Relaxed point defects in HfTi4N5 (C2/m)

Each is one defect in a periodic cell, named by the atoms that it adds and removes. Nearby atoms may have rearranged, and its site needn't be the most stable one. Unless it was free, the lattice is the bulk crystal's, which may come from another functional.

One interstitial H atom (HHf5N25Ti20), relaxed in r2SCAN with the lattice free:
51
Lattice="3.6644 -3.0578 -6.5 -5.0466 7.6411 -0.0028 5.0457 7.6406 0.0058" pbc="T T T"
Hf 3.677 6.129 -6.491
Hf 3.676 9.138 -6.486
N 2.134 7.635 -5.884
N 2.256 10.68 -5.851
N 2.239 1.529 -5.837
N 2.253 4.597 -5.841
N 7.285 6.11 -5.837
H 4.182 7.634 -5.429
Ti 0.958 3.069 -5.129
Ti 6.009 4.569 -5.125
Ti 0.947 6.112 -5.135
Ti 5.961 7.636 -5.129
Ti 0.949 9.168 -5.143
N 4.581 3.04 -4.527
N -0.459 4.601 -4.533
N 4.613 5.971 -4.459
N -0.469 7.643 -4.527
N 4.617 9.301 -4.462
Ti -1.857 6.116 -3.851
Ti 3.227 7.637 -3.88
Ti 3.187 1.525 -3.835
Ti 3.193 4.558 -3.831
Ti 3.202 10.721 -3.84
N 1.822 -0.002 -3.259
N 1.833 3.06 -3.252
N 1.847 6.121 -3.263
N 1.847 9.154 -3.272
N 1.836 12.222 -3.257
Ti 0.491 1.555 -2.668
Ti 0.474 4.586 -2.66
Ti 5.534 6.086 -2.655
Ti 0.471 7.635 -2.665
Ti 0.479 10.689 -2.671
N -0.915 3.06 -1.986
N 4.137 4.572 -1.964
N -0.918 6.118 -1.987
N 4.133 7.634 -1.995
N -0.91 9.168 -1.975
Ti 2.711 3.052 -1.366
Ti -2.324 4.592 -1.398
Ti 2.709 6.104 -1.378
Ti -2.324 7.646 -1.379
Ti 2.715 9.159 -1.397
N 1.471 10.695 -0.785
N 1.409 1.524 -0.669
N 1.409 4.585 -0.671
N -3.625 6.103 -0.672
N 1.424 7.648 -0.672
Hf -0.012 3.06 -0.004
Hf 0.004 6.123 -0.006
Hf 5.046 7.631 -0.006
